Relaxed structures from a DFT study of gaseous ZnMe(NiPr2); name: (diisopropylamido)(methyl)zinc

They can include metastable forms and fragments. An ion may have rearranged or come apart. Learned potentials proposed many of the starting structures.

The neutral form of ZnMe(NiPr2) (7 C, 17 H, 1 N and 1 Zn atoms, singlet), relaxed in ωB97X-D3(BJ):
26
pbc="F F F"
Zn 1.22 1.093 0.372
C 2.622 2.354 0.798
H 2.96 2.887 -0.105
H 3.499 1.847 1.233
H 2.277 3.11 1.522
C -2.044 0.449 -1.49
C -0.658 -0.201 -1.374
C 0.308 0.427 -2.377
N -0.106 -0.097 -0.032
C -0.666 -0.988 0.971
C -0.165 -2.431 0.819
C -0.342 -0.458 2.367
H -2.48 0.296 -2.492
H -1.968 1.533 -1.304
H -2.746 0.03 -0.753
H -0.765 -1.27 -1.648
H 1.288 -0.075 -2.347
H -0.078 0.369 -3.407
H 0.456 1.5 -2.151
H -1.771 -1.005 0.877
H -0.362 -2.819 -0.192
H 0.925 -2.47 0.988
H -0.655 -3.107 1.54
H -0.747 -1.111 3.156
H 0.754 -0.416 2.519
H -0.754 0.554 2.51

The cation of ZnMe(NiPr2) (7 C, 17 H, 1 N and 1 Zn atoms, charge +1, doublet), relaxed in ωB97X-D3(BJ):
26
pbc="F F F"
Zn 1.285 1.065 -0.155
C 2.753 2.277 -0.34
H 2.936 2.805 0.609
H 3.666 1.729 -0.618
H 2.538 3.021 -1.121
C -1.943 0.593 1.514
C -0.798 -0.422 1.325
C 0.265 -0.31 2.414
N -0.202 -0.167 0.027
C -0.738 -0.853 -1.135
C 0.032 -2.18 -1.283
C -0.607 0.037 -2.367
H -2.432 0.398 2.48
H -2.699 0.505 0.72
H -1.557 1.625 1.526
H -1.23 -1.437 1.308
H 1.088 -1.022 2.249
H -0.175 -0.526 3.398
H 0.677 0.714 2.467
H -1.799 -1.083 -0.935
H -0.379 -2.734 -2.139
H -0.065 -2.808 -0.386
H 1.101 -1.996 -1.475
H -1.139 0.992 -2.235
H 0.454 0.243 -2.601
H -1.033 -0.467 -3.247

The anion of ZnMe(NiPr2) (7 C, 17 H, 1 N and 1 Zn atoms, charge -1, doublet), relaxed in ωB97X-D3(BJ):
26
pbc="F F F"
Zn 1.784 0.753 1.03
C 2.904 2.121 0.039
H 2.893 1.961 -1.058
H 3.956 2.11 0.373
H 2.508 3.137 0.231
C -0.726 1.609 -1.04
C -0.424 0.119 -0.817
C 0.479 -0.411 -1.946
N 0.151 -0.117 0.496
C -0.549 -1.062 1.34
C -1.955 -0.586 1.756
C -0.616 -2.487 0.757
H -1.166 1.801 -2.036
H 0.202 2.198 -0.953
H -1.425 1.971 -0.268
H -1.391 -0.416 -0.908
H 0.656 -1.491 -1.817
H 0.041 -0.242 -2.947
H 1.458 0.095 -1.907
H 0.045 -1.131 2.269
H -1.882 0.397 2.248
H -2.622 -0.48 0.883
H -2.435 -1.294 2.456
H -1.089 -3.193 1.465
H -1.2 -2.516 -0.179
H 0.402 -2.846 0.534
